Relaxed structures: P63/mmc Nb2AlC(0001) on R-3 CaSnF6(01-12)

4 cells of Nb2AlC(0001) on 1 of CaSnF6(01-12), with [1-100] along [2-1-10]; the film is strained by −3.5% and −4.9% in the plane and +2.9% along its normal. The learned potential PET-MAD placed the film on the substrate, for up to three pairs of terminations. DFT then relaxed up to 6 Å on each side of the interface, with the rest of the substrate held and the rest of the film rigid, and the same atoms of each slab alone.

The interface (8 Al, 8 C, 5 Ca, 30 F, 16 Nb and 5 Sn atoms), relaxed in r2SCAN+rVV10:
72
Lattice="5.1763 0 0 0 5.8886 0 0 0 46.08" pbc="T T F"
F 3.514 5.85 6.82
F 1.763 3.859 7.937
F 1.031 0.696 8.001
Sn 2.648 5.557 8.508
Ca 0.065 2.577 8.624
F 4.184 4.454 9.13
F 3.439 1.381 9.164
F 1.885 5.275 10.319
F 0.814 2.3 10.675
F 4.377 0.304 11.858
F 3.591 3.021 11.866
Sn 0 2.008 12.451
Ca 2.588 4.952 12.451
F 1.595 0.998 13.041
F 0.801 3.715 13.046
F 4.382 1.703 14.236
F 3.382 4.588 14.528
F 1.787 2.576 15.718
F 0.993 5.292 15.724
Ca 0 1.338 16.314
Sn 2.588 4.283 16.314
F 3.389 0.101 16.909
F 4.183 3.274 16.903
F 1.794 3.978 18.099
F 0.794 0.974 18.391
F 3.581 1.678 19.587
F 4.375 4.851 19.581
Sn 0 0.669 20.176
Ca 2.588 3.614 20.176
F 1.625 5.593 20.715
F 0.803 2.374 20.752
F 4.395 0.422 21.98
F 3.283 3.393 22.291
F 0.818 3.941 23.022
Sn 1.744 2.165 23.507
Ca 4.13 4.883 23.775
F 2.803 3.44 24.997
F 3.108 0.587 25.105
F 0.269 2.311 25.132
F 0.544 5.372 25.237
Nb 2.969 0.604 27.181
Nb 0.321 2.13 27.212
Nb 2.929 3.57 27.214
Nb 0.327 5.037 27.218
C 1.211 0.63 28.438
C 3.785 2.092 28.476
C 1.204 3.567 28.482
C 3.787 5.036 28.499
Nb 4.658 0.621 29.776
Nb 2.066 2.09 29.765
Nb 4.652 3.562 29.785
Nb 2.062 5.04 29.773
Al 2.944 0.621 32.072
Al 0.355 2.093 32.072
Al 2.944 3.565 32.072
Al 0.355 5.037 32.072
Nb 4.664 0.623 34.36
Nb 2.076 2.095 34.36
Nb 4.664 3.567 34.36
Nb 2.076 5.039 34.36
C 1.211 0.622 35.661
C 3.799 2.094 35.661
C 1.211 3.566 35.661
C 3.799 5.038 35.661
Nb 2.929 0.621 36.946
Nb 0.341 2.093 36.946
Nb 2.929 3.565 36.946
Nb 0.341 5.037 36.946
Al 4.643 0.62 39.218
Al 2.055 2.092 39.218
Al 4.643 3.564 39.218
Al 2.055 5.036 39.218

The slab of R-3 CaSnF6(01-12) alone (5 Ca, 30 F and 5 Sn atoms), relaxed in r2SCAN+rVV10:
40
Lattice="5.1763 0 0 0 5.8886 0 0 0 32" pbc="T T F"
F 3.514 5.85 6.51
F 1.763 3.859 7.627
F 1.031 0.696 7.691
Sn 2.648 5.557 8.198
Ca 0.065 2.577 8.314
F 4.184 4.454 8.819
F 3.439 1.381 8.854
F 1.885 5.275 10.008
F 0.814 2.3 10.365
F 4.377 0.304 11.548
F 3.591 3.021 11.556
Sn 0 2.008 12.141
Ca 2.588 4.952 12.141
F 1.595 0.998 12.73
F 0.801 3.715 12.736
F 4.382 1.703 13.926
F 3.382 4.588 14.218
F 1.787 2.576 15.408
F 0.993 5.292 15.414
Ca 0 1.338 16.003
Sn 2.588 4.283 16.003
F 3.389 0.101 16.599
F 4.183 3.274 16.593
F 1.794 3.978 17.788
F 0.794 0.974 18.081
F 3.581 1.678 19.276
F 4.375 4.851 19.27
Sn 0 0.669 19.866
Ca 2.588 3.614 19.866
F 1.584 5.547 20.445
F 0.796 2.372 20.451
F 4.366 0.38 21.64
F 3.283 3.295 21.994
F 1.716 1.305 23.147
F 0.982 4.108 23.178
Ca 5.104 0.094 23.697
Sn 2.517 3.009 23.798
F 4.129 1.978 24.298
F 3.403 4.703 24.363
F 1.666 2.733 25.488

The strained slab of P63/mmc Nb2AlC(0001) alone (8 Al, 8 C and 16 Nb atoms), relaxed in r2SCAN+rVV10:
32
Lattice="5.1763 0 0 0 5.8886 0 0 0 25.6" pbc="T T F"
Nb 2.918 0.638 6.787
Nb 0.33 2.11 6.787
Nb 2.918 3.583 6.787
Nb 0.33 5.055 6.787
C 1.198 0.638 8.048
C 3.786 2.11 8.048
C 1.198 3.582 8.048
C 3.786 5.055 8.048
Nb 4.654 0.638 9.359
Nb 2.066 2.11 9.359
Nb 4.654 3.583 9.359
Nb 2.066 5.055 9.359
Al 2.941 0.637 11.655
Al 0.352 2.11 11.655
Al 2.941 3.582 11.655
Al 0.352 5.054 11.655
Nb 4.661 0.64 13.943
Nb 2.073 2.112 13.943
Nb 4.661 3.584 13.943
Nb 2.073 5.056 13.943
C 1.208 0.639 15.244
C 3.796 2.111 15.244
C 1.208 3.583 15.244
C 3.796 5.055 15.244
Nb 2.926 0.637 16.528
Nb 0.338 2.11 16.528
Nb 2.926 3.582 16.528
Nb 0.338 5.054 16.528
Al 4.64 0.636 18.801
Al 2.051 2.108 18.801
Al 4.64 3.581 18.801
Al 2.051 5.053 18.801
